Relaxed surfaces of OBa5Tl3 (P4/nmm)

Miller indices refer to the conventional cell with roughly a = 4.2 Å, c = 37.0 Å. A slab's termination, or an adsorbate's site, needn't be the most stable one. Unless it was free, the lattice is the bulk crystal's, which may come from another functional.

A (001) slab (20 Ba, 4 O and 12 Tl atoms), relaxed in r2SCAN:
36
Lattice="5.9566 0 0 0 5.961 0 0 0 49.4624" pbc="T T F"
Ba 0 1.49 7.938
Ba 2.978 4.471 7.938
Tl 2.978 1.49 9.907
Tl 0 4.471 9.907
Ba 0 1.49 12.155
Ba 2.978 4.471 12.155
Tl 2.978 1.49 14.311
Tl 0 4.471 14.311
Ba 0 1.49 16.528
Ba 2.978 4.471 16.528
Tl 2.978 1.49 18.801
Tl 0 4.471 18.801
Ba 0 1.49 20.715
Ba 2.978 4.471 20.715
O 0 1.49 23.442
O 2.978 4.471 23.442
Ba 2.978 1.49 23.506
Ba 0 4.471 23.506
Ba 0 1.49 25.957
O 2.978 1.49 26.021
O 0 4.471 26.021
Ba 2.978 4.471 25.957
Ba 2.978 1.49 28.747
Ba 0 4.471 28.747
Tl 0 1.49 30.661
Tl 2.978 4.471 30.661
Ba 2.978 1.49 32.935
Ba 0 4.471 32.935
Tl 0 1.49 35.152
Tl 2.978 4.471 35.152
Ba 2.978 1.49 37.308
Ba 0 4.471 37.308
Tl 0 1.49 39.556
Tl 2.978 4.471 39.556
Ba 2.978 1.49 41.525
Ba 0 4.471 41.525

A (110) slab (40 Ba, 8 O and 24 Tl atoms), relaxed in r2SCAN with the first 36 atoms held:
72
Lattice="5.961 0 0 0 37.5699 0 0 0 24.7349" pbc="T T F"
Ba 4.471 1.219 10.878
O 1.49 1.292 10.878
Ba 1.49 4.004 10.878
Tl 4.471 5.931 10.878
Ba 1.49 8.202 10.878
Tl 4.471 10.421 10.878
Ba 1.49 12.568 10.878
Tl 4.471 14.785 10.878
Ba 1.49 16.831 10.878
Ba 4.471 20.739 10.878
Tl 1.49 22.785 10.878
Ba 4.471 25.002 10.878
Tl 1.49 27.149 10.878
Ba 4.471 29.368 10.878
Tl 1.49 31.639 10.878
Ba 4.471 33.566 10.878
O 4.471 36.278 10.878
Ba 1.49 36.351 10.878
Ba 1.49 1.219 13.857
O 4.471 1.292 13.857
Ba 4.471 4.004 13.857
Tl 1.49 5.931 13.857
Ba 4.471 8.202 13.857
Tl 1.49 10.421 13.857
Ba 4.471 12.568 13.857
Tl 1.49 14.785 13.857
Ba 4.471 16.831 13.857
Ba 1.49 20.739 13.857
Tl 4.471 22.785 13.857
Ba 1.49 25.002 13.857
Tl 4.471 27.149 13.857
Ba 1.49 29.368 13.857
Tl 4.471 31.639 13.857
Ba 1.49 33.566 13.857
O 1.49 36.278 13.857
Ba 4.471 36.351 13.857
Ba 4.471 3.807 7.584
Ba 1.49 33.763 7.584
Ba 4.471 12.528 7.833
Ba 1.49 25.042 7.833
Tl 1.49 5.812 7.932
Ba 4.471 8.124 7.899
Ba 4.471 16.81 7.876
Ba 1.49 20.76 7.876
Ba 1.49 29.446 7.899
Tl 4.471 31.758 7.932
Tl 1.49 10.393 8.001
Tl 1.49 14.758 7.98
Tl 4.471 22.812 7.98
Tl 4.471 27.177 8.001
Ba 1.49 1.213 8.137
Ba 4.471 36.356 8.137
O 4.471 1.298 8.281
O 1.49 36.272 8.281
O 1.49 1.298 16.454
O 4.471 36.272 16.454
Ba 4.471 1.213 16.598
Ba 1.49 36.356 16.598
Tl 4.471 10.393 16.734
Tl 1.49 27.177 16.734
Tl 4.471 5.812 16.803
Ba 1.49 8.124 16.836
Tl 4.471 14.758 16.755
Tl 1.49 22.812 16.755
Ba 4.471 29.446 16.836
Tl 1.49 31.758 16.803
Ba 1.49 12.528 16.902
Ba 1.49 16.81 16.859
Ba 4.471 20.76 16.859
Ba 4.471 25.042 16.902
Ba 1.49 3.807 17.151
Ba 4.471 33.763 17.151
